Relaxed structures from a DFT study of Ag at the Σ5 (310)[001] symmetric tilt grain boundary in bcc Mo

They can include metastable forms and reference structures, such as a clean host or a free molecule. Learned potentials proposed many of the starting structures, and made any amorphous part.

A periodic cell (AgMo129), relaxed in r2SCAN with the first 15 atoms held:
130
Lattice="7.8769 4.9818 0 -7.8769 4.9818 0 0 0 26.3914" pbc="T T T"
Mo -4.726 4.444 0
Mo -1.575 4.444 0
Mo 1.575 4.444 0
Mo 4.726 4.444 0
Mo 0 9.426 0
Mo -1.998 1.502 1.194
Mo 1.153 1.502 1.194
Mo -3.573 6.484 1.194
Mo -0.422 6.484 1.194
Mo 2.728 6.484 1.194
Mo -1.153 1.502 25.198
Mo 1.998 1.502 25.198
Mo -2.728 6.484 25.198
Mo 0.422 6.484 25.198
Mo 3.573 6.484 25.198
Mo -3.467 3.498 2.111
Mo -0.317 3.497 2.111
Mo 2.833 3.498 2.112
Mo -1.893 8.48 2.11
Mo 1.258 8.48 2.112
Mo -0.335 0.486 3.11
Mo -5.061 5.468 3.11
Mo -1.911 5.468 3.107
Mo 1.241 5.468 3.108
Mo 4.392 5.468 3.11
Mo -1.901 2.497 4.114
Mo 1.249 2.495 4.114
Mo -3.477 7.478 4.115
Mo -0.325 7.478 4.115
Mo 2.826 7.477 4.113
Mo -6.625 4.483 5.098
Mo -3.475 4.48 5.098
Mo -0.323 4.478 5.095
Mo 2.828 4.481 5.098
Mo 5.977 4.481 5.096
Mo -0.325 1.488 6.092
Mo -5.052 6.473 6.092
Mo -1.9 6.47 6.085
Mo 1.253 6.471 6.088
Mo 4.402 6.47 6.092
Mo -5.049 3.49 7.094
Mo -1.898 3.489 7.104
Mo 1.251 3.489 7.096
Mo 4.404 3.488 7.101
Mo -0.322 8.47 7.097
Mo -6.621 5.48 8.095
Mo -3.468 5.476 8.086
Mo -0.322 5.473 8.076
Mo 2.83 5.479 8.096
Mo 5.982 5.479 8.094
Mo -3.468 2.48 9.075
Mo -0.315 2.484 9.076
Mo 2.83 2.484 9.077
Mo -1.889 7.462 9.064
Mo 1.268 7.466 9.062
Mo -5.059 4.486 10.083
Mo -1.906 4.486 10.089
Mo 1.248 4.489 10.082
Mo 4.405 4.493 10.085
Mo -0.329 9.478 10.08
Mo -0.285 6.473 10.992
Mo -1.881 1.478 11.095
Mo 1.263 1.473 11.09
Mo -3.48 6.454 11.05
Mo 2.855 6.458 11.091
Mo -0.406 3.444 11.987
Mo -3.57 3.463 12.014
Mo 2.751 3.479 11.998
Mo -1.983 8.45 11.989
Mo 1.151 8.435 11.995
Mo 0.01 0.515 13.195
Mo -4.712 5.486 13.213
Mo 1.566 5.486 13.178
Mo 4.722 5.495 13.194
Ag -1.572 5.709 13.196
Mo -2.742 3.447 14.405
Mo 0.42 3.464 14.38
Mo 3.577 3.452 14.399
Mo -1.165 8.449 14.405
Mo 1.979 8.46 14.394
Mo -1.268 1.479 15.296
Mo 1.874 1.478 15.3
Mo 0.333 6.456 15.341
Mo 3.466 6.457 15.3
Mo -2.863 6.475 15.399
Mo -4.399 4.493 16.311
Mo -1.244 4.489 16.305
Mo 1.907 4.489 16.309
Mo 5.054 4.499 16.312
Mo 0.32 9.478 16.305
Mo -2.835 2.486 17.314
Mo 0.319 2.483 17.317
Mo 3.46 2.487 17.329
Mo -1.261 7.465 17.328
Mo 1.897 7.469 17.314
Mo -5.979 5.481 18.297
Mo -2.828 5.476 18.318
Mo 0.319 5.478 18.307
Mo 3.472 5.483 18.298
Mo 6.623 5.482 18.3
Mo -4.403 3.49 19.296
Mo -1.254 3.49 19.288
Mo 1.897 3.492 19.298
Mo 5.048 3.49 19.295
Mo 0.322 8.471 19.29
Mo 0.323 1.489 20.3
Mo -4.404 6.473 20.303
Mo -1.252 6.472 20.306
Mo 1.899 6.475 20.3
Mo 5.049 6.471 20.3
Mo -5.977 4.482 21.293
Mo -2.825 4.478 21.297
Mo 0.326 4.48 21.294
Mo 3.476 4.483 21.294
Mo 6.627 4.482 21.296
Mo -1.249 2.497 22.277
Mo 1.901 2.496 22.279
Mo -2.825 7.478 22.278
Mo 0.327 7.479 22.277
Mo 3.478 7.478 22.279
Mo 0.334 0.488 23.282
Mo -4.392 5.469 23.283
Mo -1.242 5.469 23.284
Mo 1.909 5.469 23.282
Mo 5.06 5.469 23.283
Mo -2.834 3.497 24.283
Mo 0.316 3.498 24.282
Mo 3.467 3.498 24.281
Mo -1.258 8.479 24.283
Mo 1.893 8.479 24.28

A periodic cell (AgMo129), relaxed in r2SCAN with the first 15 atoms held:
130
Lattice="7.8769 4.9818 0 -7.8769 4.9818 0 0 0 26.3914" pbc="T T T"
Mo -4.726 4.444 0
Mo -1.575 4.444 0
Mo 1.575 4.444 0
Mo 4.726 4.444 0
Mo 0 9.426 0
Mo -1.998 1.502 1.194
Mo 1.153 1.502 1.194
Mo -3.573 6.484 1.194
Mo -0.422 6.484 1.194
Mo 2.728 6.484 1.194
Mo -1.153 1.502 25.198
Mo 1.998 1.502 25.198
Mo -2.728 6.484 25.198
Mo 0.422 6.484 25.198
Mo 3.573 6.484 25.198
Mo -3.468 3.496 2.111
Mo -0.318 3.496 2.111
Mo 2.832 3.496 2.113
Mo -1.894 8.477 2.109
Mo 1.256 8.478 2.113
Mo -0.337 0.484 3.109
Mo -5.062 5.465 3.105
Mo -1.912 5.468 3.111
Mo 1.238 5.464 3.104
Mo 4.389 5.465 3.11
Mo -1.903 2.491 4.112
Mo 1.247 2.492 4.114
Mo -3.48 7.471 4.114
Mo -0.327 7.471 4.114
Mo 2.824 7.475 4.114
Mo -6.628 4.477 5.101
Mo -3.478 4.474 5.097
Mo -0.328 4.473 5.095
Mo 2.825 4.474 5.1
Mo 5.976 4.472 5.094
Mo -0.329 1.48 6.093
Mo -5.051 6.461 6.085
Mo -1.903 6.466 6.104
Mo 1.246 6.462 6.082
Mo 4.397 6.463 6.091
Mo -5.055 3.477 7.099
Mo -1.905 3.478 7.096
Mo 1.249 3.474 7.099
Mo 4.4 3.475 7.09
Mo -0.333 8.455 7.088
Mo -6.62 5.468 8.093
Mo -3.477 5.472 8.089
Mo -0.325 5.466 8.083
Mo 2.82 5.47 8.083
Mo 5.976 5.466 8.085
Mo -3.474 2.477 9.075
Mo -0.328 2.475 9.079
Mo 2.824 2.463 9.071
Mo 1.251 7.441 9.066
Mo -1.904 7.463 9.11
Mo 4.363 4.498 10.035
Mo -0.293 9.478 10.028
Mo -5.055 4.471 10.084
Mo -1.913 4.46 10.083
Mo 1.25 4.46 10.08
Mo -0.275 6.408 11.042
Mo -1.881 1.426 11.085
Mo 1.264 1.474 11.094
Mo -3.462 6.415 11.078
Mo 2.842 6.45 11.072
Mo -3.566 3.436 12.002
Mo -0.419 3.468 12.002
Mo 2.769 3.466 11.983
Mo 1.147 8.448 11.991
Ag -1.929 8.455 12.011
Mo -0.001 0.553 13.223
Mo -4.72 5.513 13.188
Mo -1.574 5.53 13.172
Mo 1.585 5.516 13.195
Mo 4.707 5.67 13.274
Mo -2.737 3.511 14.396
Mo 0.404 3.493 14.389
Mo 3.553 3.501 14.394
Mo 2.007 8.461 14.38
Mo -1.172 8.468 14.493
Mo -1.274 1.511 15.317
Mo 1.885 1.494 15.301
Mo -2.846 6.474 15.314
Mo 0.307 6.488 15.295
Mo 3.459 6.479 15.332
Mo -4.403 4.512 16.31
Mo -1.243 4.512 16.316
Mo 1.901 4.502 16.309
Mo 5.063 4.497 16.315
Mo 0.324 9.479 16.304
Mo -2.828 2.496 17.321
Mo 0.325 2.49 17.314
Mo 3.474 2.495 17.317
Mo -1.252 7.472 17.341
Mo 1.894 7.478 17.324
Mo -5.972 5.497 18.304
Mo -2.823 5.492 18.304
Mo 0.326 5.492 18.301
Mo 3.476 5.489 18.305
Mo 6.627 5.493 18.304
Mo -4.4 3.5 19.295
Mo -1.25 3.5 19.295
Mo 1.9 3.5 19.296
Mo 5.051 3.498 19.297
Mo 0.328 8.483 19.292
Mo 0.325 1.499 20.304
Mo -4.404 6.48 20.299
Mo -1.251 6.478 20.308
Mo 1.901 6.479 20.303
Mo 5.051 6.481 20.305
Mo -5.974 4.488 21.296
Mo -2.823 4.488 21.295
Mo 0.327 4.489 21.294
Mo 3.477 4.487 21.297
Mo 6.629 4.489 21.295
Mo -1.247 2.502 22.278
Mo 1.903 2.502 22.278
Mo -2.823 7.484 22.279
Mo 0.328 7.485 22.279
Mo 3.478 7.484 22.278
Mo 0.335 0.492 23.283
Mo -4.391 5.473 23.282
Mo -1.24 5.474 23.284
Mo 1.911 5.474 23.283
Mo 5.061 5.474 23.285
Mo -2.835 3.501 24.283
Mo 0.316 3.501 24.282
Mo 3.467 3.5 24.283
Mo -1.259 8.483 24.282
Mo 1.891 8.482 24.283

A periodic cell (AgMo129), relaxed in r2SCAN with the first 15 atoms held:
130
Lattice="7.8769 4.9818 0 -7.8769 4.9818 0 0 0 26.3914" pbc="T T T"
Mo -4.726 4.444 0
Mo -1.575 4.444 0
Mo 1.575 4.444 0
Mo 4.726 4.444 0
Mo 0 9.426 0
Mo -1.998 1.502 1.194
Mo 1.153 1.502 1.194
Mo -3.573 6.484 1.194
Mo -0.422 6.484 1.194
Mo 2.728 6.484 1.194
Mo -1.153 1.502 25.198
Mo 1.998 1.502 25.198
Mo -2.728 6.484 25.198
Mo 0.422 6.484 25.198
Mo 3.573 6.484 25.198
Mo -3.471 3.496 2.113
Mo -0.321 3.494 2.109
Mo 2.831 3.495 2.112
Mo -1.896 8.478 2.111
Mo 1.256 8.477 2.107
Mo -0.338 0.485 3.108
Mo -5.065 5.464 3.11
Mo -1.913 5.464 3.109
Mo 1.239 5.466 3.109
Mo 4.389 5.464 3.108
Mo -1.903 2.491 4.112
Mo 1.249 2.493 4.117
Mo -3.48 7.472 4.114
Mo -0.329 7.474 4.117
Mo 2.823 7.472 4.113
Mo -6.627 4.475 5.092
Mo -3.478 4.478 5.107
Mo -0.329 4.475 5.093
Mo 2.824 4.474 5.102
Mo 5.973 4.475 5.101
Mo -0.327 1.481 6.094
Mo -5.053 6.464 6.085
Mo -1.906 6.464 6.084
Mo 1.243 6.463 6.092
Mo 4.396 6.464 6.088
Mo -5.056 3.481 7.09
Mo -1.904 3.48 7.085
Mo 1.244 3.483 7.097
Mo 4.397 3.483 7.095
Mo -0.323 8.466 7.093
Mo -6.629 5.464 8.084
Mo -3.474 5.48 8.113
Mo -0.319 5.463 8.087
Mo 2.828 5.477 8.099
Mo 5.971 5.481 8.093
Mo -1.862 7.484 9.031
Mo -3.475 2.456 9.074
Mo -0.323 2.465 9.075
Mo 2.803 2.486 9.055
Mo 1.247 7.443 9.074
Mo -1.881 4.427 10.036
Mo -5.093 4.433 10.052
Mo 1.246 4.489 10.092
Mo 4.382 4.456 10.095
Mo -0.337 9.473 10.087
Mo -1.875 1.473 11.083
Mo 1.308 1.468 11.073
Ag -3.424 6.412 11.105
Mo -0.361 6.464 11.085
Mo 2.834 6.469 11.099
Mo -3.555 3.514 11.973
Mo -0.416 3.479 11.994
Mo 2.677 3.506 12.038
Mo -1.989 8.514 12.045
Mo 1.156 8.459 11.997
Mo -0.003 0.567 13.18
Mo 1.583 5.541 13.218
Mo 4.739 5.543 13.189
Mo -4.744 5.533 13.314
Mo -1.512 5.49 13.261
Mo -2.74 3.469 14.392
Mo 0.42 3.48 14.398
Mo 3.57 3.506 14.399
Mo -1.141 8.47 14.38
Mo 1.994 8.483 14.386
Mo -1.252 1.488 15.321
Mo 1.892 1.484 15.321
Mo -2.836 6.473 15.3
Mo 0.316 6.465 15.325
Mo 3.469 6.474 15.322
Mo -4.384 4.498 16.319
Mo -1.242 4.494 16.315
Mo 1.911 4.498 16.316
Mo 5.068 4.5 16.311
Mo 0.337 9.48 16.316
Mo -2.821 2.488 17.321
Mo 0.327 2.493 17.325
Mo 3.483 2.491 17.314
Mo -1.247 7.468 17.314
Mo 1.905 7.471 17.318
Mo -5.971 5.486 18.302
Mo -2.819 5.484 18.3
Mo 0.331 5.485 18.307
Mo 3.483 5.484 18.304
Mo 6.631 5.483 18.306
Mo -4.396 3.494 19.296
Mo -1.245 3.492 19.294
Mo 1.907 3.494 19.296
Mo 5.058 3.494 19.294
Mo 0.33 8.475 19.295
Mo 0.33 1.492 20.304
Mo -4.396 6.475 20.302
Mo -1.245 6.475 20.302
Mo 1.906 6.475 20.303
Mo 5.056 6.475 20.303
Mo -5.97 4.483 21.296
Mo -2.82 4.484 21.296
Mo 0.332 4.483 21.296
Mo 3.483 4.484 21.296
Mo 6.634 4.483 21.295
Mo -1.244 2.499 22.278
Mo 1.907 2.498 22.278
Mo -2.82 7.481 22.278
Mo 0.331 7.48 22.277
Mo 3.482 7.481 22.278
Mo 0.337 0.488 23.284
Mo -4.389 5.471 23.283
Mo -1.239 5.471 23.284
Mo 1.911 5.471 23.283
Mo 5.063 5.471 23.284
Mo -2.833 3.498 24.284
Mo 0.317 3.498 24.283
Mo 3.468 3.498 24.282
Mo -1.258 8.48 24.282
Mo 1.893 8.48 24.283

A periodic cell (AgMo129), relaxed in r2SCAN with the first 15 atoms held:
130
Lattice="7.8769 4.9818 0 -7.8769 4.9818 0 0 0 26.3914" pbc="T T T"
Mo -4.726 4.444 0
Mo -1.575 4.444 0
Mo 1.575 4.444 0
Mo 4.726 4.444 0
Mo 0 9.426 0
Mo -1.998 1.502 1.194
Mo 1.153 1.502 1.194
Mo -3.573 6.484 1.194
Mo -0.422 6.484 1.194
Mo 2.728 6.484 1.194
Mo -1.153 1.502 25.198
Mo 1.998 1.502 25.198
Mo -2.728 6.484 25.198
Mo 0.422 6.484 25.198
Mo 3.573 6.484 25.198
Mo -3.471 3.5 2.112
Mo -0.321 3.496 2.11
Mo 2.83 3.498 2.113
Mo -1.896 8.477 2.113
Mo 1.256 8.478 2.114
Mo -0.339 0.484 3.11
Mo -5.067 5.468 3.113
Mo -1.915 5.466 3.108
Mo 1.234 5.464 3.11
Mo 4.387 5.469 3.11
Mo -1.907 2.493 4.118
Mo 1.241 2.491 4.119
Mo -3.482 7.475 4.112
Mo -0.334 7.478 4.126
Mo 2.814 7.475 4.111
Mo -6.638 4.475 5.097
Mo -3.486 4.475 5.103
Mo -0.333 4.476 5.098
Mo 2.82 4.477 5.104
Mo 5.972 4.475 5.092
Mo -0.336 1.486 6.089
Mo -5.055 6.471 6.089
Mo -1.91 6.466 6.084
Mo 1.24 6.468 6.092
Mo 4.383 6.471 6.087
Mo -5.059 3.476 7.098
Mo -1.906 3.494 7.104
Mo 1.237 3.49 7.103
Mo 4.385 3.48 7.095
Mo -0.338 8.469 7.128
Mo 5.925 5.504 8.036
Mo -6.609 5.495 8.066
Mo -3.486 5.466 8.089
Mo -0.334 5.453 8.091
Mo 2.816 5.464 8.094
Mo -1.952 7.403 9.043
Mo -0.33 2.436 9.104
Mo -3.477 2.482 9.081
Mo 2.81 2.477 9.083
Mo 1.275 7.425 9.067
Mo -5.102 4.484 10.084
Mo -1.919 4.483 10.089
Mo 1.248 4.481 10.089
Mo 4.431 4.488 10.085
Ag -0.388 9.458 10.066
Mo -0.322 6.476 11.048
Mo -1.917 1.528 11.142
Mo 1.294 1.498 11.142
Mo -3.467 6.449 11.076
Mo 2.834 6.457 11.082
Mo -3.581 3.484 12.004
Mo -0.405 3.496 12.005
Mo 2.755 3.496 12
Mo 1.189 8.388 12.043
Mo -2.042 8.409 12.06
Mo 0.023 0.514 13.205
Mo -4.715 5.546 13.202
Mo -1.559 5.533 13.193
Mo 1.588 5.518 13.201
Mo 4.733 5.496 13.204
Mo -2.724 3.48 14.383
Mo 0.428 3.47 14.394
Mo 3.567 3.465 14.409
Mo -1.159 8.452 14.405
Mo 2.006 8.46 14.384
Mo -1.25 1.473 15.297
Mo 1.898 1.472 15.317
Mo -2.826 6.464 15.313
Mo 0.327 6.46 15.314
Mo 3.479 6.458 15.315
Mo -4.381 4.491 16.314
Mo -1.234 4.488 16.302
Mo 1.914 4.49 16.313
Mo 5.065 4.493 16.317
Mo 0.343 9.473 16.318
Mo -2.815 2.482 17.314
Mo 0.333 2.48 17.315
Mo 3.484 2.482 17.321
Mo -1.24 7.461 17.316
Mo 1.911 7.463 17.313
Mo -5.968 5.478 18.302
Mo -2.817 5.477 18.299
Mo 0.334 5.476 18.3
Mo 3.485 5.478 18.302
Mo 6.635 5.478 18.298
Mo -4.392 3.486 19.293
Mo -1.241 3.487 19.29
Mo 1.908 3.487 19.294
Mo 5.059 3.487 19.293
Mo 0.334 8.468 19.293
Mo 0.333 1.487 20.301
Mo -4.392 6.469 20.301
Mo -1.242 6.469 20.301
Mo 1.908 6.47 20.3
Mo 5.059 6.47 20.3
Mo -5.967 4.479 21.293
Mo -2.817 4.479 21.292
Mo 0.334 4.479 21.293
Mo 3.485 4.479 21.294
Mo 6.636 4.48 21.293
Mo -1.243 2.496 22.276
Mo 1.907 2.495 22.277
Mo -2.818 7.477 22.277
Mo 0.333 7.477 22.277
Mo 3.483 7.477 22.276
Mo 0.338 0.487 23.283
Mo -4.388 5.468 23.282
Mo -1.237 5.468 23.282
Mo 1.913 5.468 23.283
Mo 5.065 5.469 23.282
Mo -2.831 3.498 24.28
Mo 0.32 3.497 24.28
Mo 3.47 3.498 24.282
Mo -1.256 8.48 24.282
Mo 1.894 8.479 24.282

A periodic cell (Mo130), relaxed in r2SCAN with the first 15 atoms held:
130
Lattice="7.8769 4.9818 0 -7.8769 4.9818 0 0 0 26.3914" pbc="T T T"
Mo -4.726 4.444 0
Mo -1.575 4.444 0
Mo 1.575 4.444 0
Mo 4.726 4.444 0
Mo 0 9.426 0
Mo -1.998 1.502 1.194
Mo 1.153 1.502 1.194
Mo -3.573 6.484 1.194
Mo -0.422 6.484 1.194
Mo 2.728 6.484 1.194
Mo -1.153 1.502 25.198
Mo 1.998 1.502 25.198
Mo -2.728 6.484 25.198
Mo 0.422 6.484 25.198
Mo 3.573 6.484 25.198
Mo -3.47 3.498 2.114
Mo -0.32 3.498 2.114
Mo 2.831 3.498 2.113
Mo -1.895 8.48 2.113
Mo 1.256 8.48 2.114
Mo -0.338 0.487 3.111
Mo -5.064 5.469 3.111
Mo -1.914 5.469 3.111
Mo 1.237 5.469 3.111
Mo 4.388 5.469 3.111
Mo -1.906 2.497 4.117
Mo 1.245 2.497 4.117
Mo -3.481 7.479 4.117
Mo -0.33 7.479 4.117
Mo 2.82 7.479 4.117
Mo -6.632 4.482 5.101
Mo -3.481 4.482 5.101
Mo -0.331 4.482 5.101
Mo 2.82 4.482 5.101
Mo 5.971 4.482 5.101
Mo -0.333 1.49 6.094
Mo -5.059 6.472 6.094
Mo -1.909 6.472 6.094
Mo 1.242 6.472 6.094
Mo 4.393 6.472 6.094
Mo -5.058 3.49 7.103
Mo -1.908 3.49 7.103
Mo 1.243 3.49 7.103
Mo 4.394 3.49 7.103
Mo -0.332 8.472 7.103
Mo -6.632 5.48 8.097
Mo -3.481 5.48 8.096
Mo -0.331 5.48 8.096
Mo 2.82 5.48 8.097
Mo 5.971 5.48 8.097
Mo -3.48 2.483 9.079
Mo -0.33 2.483 9.079
Mo 2.821 2.483 9.079
Mo -1.905 7.465 9.079
Mo 1.246 7.465 9.079
Mo -5.065 4.492 10.086
Mo -1.914 4.491 10.086
Mo 1.236 4.492 10.086
Mo 4.387 4.492 10.086
Mo -0.339 9.473 10.086
Mo -1.893 1.482 11.084
Mo 1.258 1.482 11.084
Mo -3.469 6.463 11.084
Mo -0.318 6.463 11.083
Mo 2.833 6.463 11.084
Mo -3.573 3.479 12.004
Mo -0.422 3.48 12.004
Mo 2.729 3.479 12.004
Mo -1.997 8.46 12.004
Mo 1.154 8.461 12.004
Mo 0.001 0.535 13.195
Mo -4.725 5.518 13.195
Mo -1.575 5.519 13.195
Mo 1.575 5.518 13.195
Mo 4.727 5.517 13.195
Mo -2.728 3.476 14.39
Mo 0.423 3.475 14.39
Mo 3.573 3.475 14.39
Mo -1.153 8.457 14.39
Mo 1.998 8.457 14.39
Mo -1.256 1.481 15.308
Mo 1.895 1.481 15.309
Mo -2.831 6.463 15.309
Mo 0.319 6.463 15.309
Mo 3.47 6.463 15.309
Mo -4.389 4.493 16.307
Mo -1.238 4.493 16.307
Mo 1.913 4.493 16.307
Mo 5.064 4.493 16.307
Mo 0.337 9.475 16.307
Mo -2.821 2.484 17.313
Mo 0.33 2.484 17.313
Mo 3.481 2.484 17.313
Mo -1.245 7.466 17.313
Mo 1.906 7.466 17.313
Mo -5.97 5.481 18.298
Mo -2.819 5.481 18.298
Mo 0.332 5.481 18.298
Mo 3.482 5.481 18.298
Mo 6.633 5.481 18.298
Mo -4.396 3.49 19.29
Mo -1.245 3.49 19.29
Mo 1.906 3.49 19.29
Mo 5.057 3.49 19.29
Mo 0.33 8.472 19.29
Mo 0.33 1.491 20.298
Mo -4.396 6.472 20.298
Mo -1.245 6.472 20.298
Mo 1.906 6.472 20.298
Mo 5.057 6.472 20.298
Mo -5.969 4.482 21.291
Mo -2.818 4.482 21.291
Mo 0.332 4.482 21.291
Mo 3.483 4.482 21.291
Mo 6.634 4.482 21.291
Mo -1.244 2.497 22.275
Mo 1.907 2.497 22.275
Mo -2.82 7.479 22.275
Mo 0.331 7.479 22.275
Mo 3.482 7.479 22.275
Mo 0.337 0.488 23.281
Mo -4.389 5.47 23.281
Mo -1.238 5.47 23.281
Mo 1.912 5.47 23.281
Mo 5.063 5.47 23.281
Mo -2.832 3.498 24.281
Mo 0.318 3.498 24.28
Mo 3.469 3.498 24.28
Mo -1.257 8.48 24.28
Mo 1.894 8.48 24.281

A slab (AgMo129), relaxed in r2SCAN with the first 15 atoms held:
130
Lattice="7.8769 4.9818 0 -7.8769 4.9818 0 0 0 37.72" pbc="T T F"
Mo -1.161 1.522 17.173
Mo 1.989 1.522 17.173
Mo -2.737 6.504 17.173
Mo 0.414 6.504 17.173
Mo 3.565 6.504 17.173
Mo -4.721 4.457 18.357
Mo -1.57 4.457 18.357
Mo 1.581 4.457 18.357
Mo 4.732 4.457 18.357
Mo 0.005 9.439 18.357
Mo -1.973 1.498 19.564
Mo 1.178 1.498 19.564
Mo -3.548 6.48 19.564
Mo -0.397 6.48 19.564
Mo 2.754 6.48 19.564
Mo -2.822 3.414 6.493
Mo 0.329 3.414 6.493
Mo 3.479 3.414 6.493
Mo -1.247 8.396 6.493
Mo 1.904 8.396 6.493
Mo -1.25 1.578 7.282
Mo 1.901 1.578 7.282
Mo -2.826 6.56 7.282
Mo 0.325 6.56 7.282
Mo 3.476 6.56 7.282
Mo -4.402 4.512 8.246
Mo -1.251 4.512 8.246
Mo 1.899 4.512 8.246
Mo 5.05 4.512 8.246
Mo 0.324 9.493 8.246
Mo -2.824 2.504 9.29
Mo 0.327 2.504 9.29
Mo 3.477 2.504 9.29
Mo -1.249 7.486 9.29
Mo 1.902 7.486 9.29
Mo -5.976 5.492 10.256
Mo -2.825 5.492 10.257
Mo 0.325 5.492 10.256
Mo 3.476 5.492 10.256
Mo 6.627 5.492 10.257
Mo -4.398 3.51 11.27
Mo -1.248 3.51 11.27
Mo 1.903 3.51 11.27
Mo 5.054 3.51 11.27
Mo 0.328 8.492 11.27
Mo 0.321 1.519 12.265
Mo -4.405 6.501 12.264
Mo -1.254 6.501 12.264
Mo 1.896 6.501 12.265
Mo 5.047 6.501 12.265
Mo -5.981 4.509 13.257
Mo -2.83 4.509 13.257
Mo 0.321 4.509 13.257
Mo 3.471 4.51 13.257
Mo 6.622 4.509 13.257
Mo -1.252 2.523 14.249
Mo 1.899 2.522 14.249
Mo -2.828 7.504 14.249
Mo 0.323 7.504 14.248
Mo 3.474 7.504 14.248
Mo 0.328 0.513 15.247
Mo -4.398 5.495 15.246
Mo -1.247 5.495 15.247
Mo 1.904 5.495 15.247
Mo 5.055 5.494 15.247
Mo -2.841 3.521 16.249
Mo 0.31 3.521 16.249
Mo 3.461 3.521 16.248
Mo -1.265 8.503 16.249
Mo 1.886 8.502 16.249
Mo -3.456 3.495 20.469
Mo -0.305 3.495 20.469
Mo 2.846 3.495 20.468
Mo -1.882 8.476 20.466
Mo 1.268 8.477 20.47
Mo -0.319 0.483 21.474
Mo -5.045 5.466 21.474
Mo -1.896 5.465 21.473
Mo 1.254 5.464 21.475
Mo 4.405 5.465 21.475
Mo -1.89 2.498 22.487
Mo 1.26 2.497 22.481
Mo -3.465 7.479 22.487
Mo -0.314 7.479 22.486
Mo 2.837 7.478 22.48
Mo -6.614 4.485 23.462
Mo -3.463 4.481 23.464
Mo -0.311 4.481 23.464
Mo 2.841 4.485 23.461
Mo 5.991 4.48 23.46
Mo -0.312 1.488 24.454
Mo -5.037 6.477 24.462
Mo -1.887 6.474 24.457
Mo 1.263 6.477 24.462
Mo 4.415 6.47 24.456
Mo -5.043 3.491 25.453
Mo -1.895 3.493 25.48
Mo 1.252 3.491 25.454
Mo 4.408 3.491 25.467
Mo -0.322 8.472 25.467
Mo -6.618 5.481 26.457
Mo -3.465 5.478 26.453
Mo -0.326 5.479 26.453
Mo 2.829 5.48 26.457
Mo 5.982 5.478 26.455
Mo -3.468 2.483 27.44
Mo -0.314 2.483 27.438
Mo 2.834 2.477 27.455
Mo -1.891 7.46 27.465
Mo 1.263 7.46 27.454
Mo -5.029 4.459 28.426
Mo 1.25 4.459 28.426
Mo 4.413 4.486 28.436
Mo -0.316 9.468 28.436
Mo -1.89 4.476 28.48
Mo -3.492 6.5 29.439
Mo -0.289 6.5 29.44
Mo -1.891 1.493 29.492
Mo 1.269 1.499 29.488
Mo 2.826 6.481 29.488
Mo -3.524 3.515 30.358
Mo -0.268 3.514 30.357
Mo 2.84 3.563 30.419
Mo 1.246 8.545 30.421
Mo -1.895 8.505 30.462
Mo -0.326 0.381 31.238
Mo -5.004 5.442 31.216
Mo 1.218 5.441 31.215
Mo 4.421 5.365 31.237
Ag -1.892 5.624 31.598
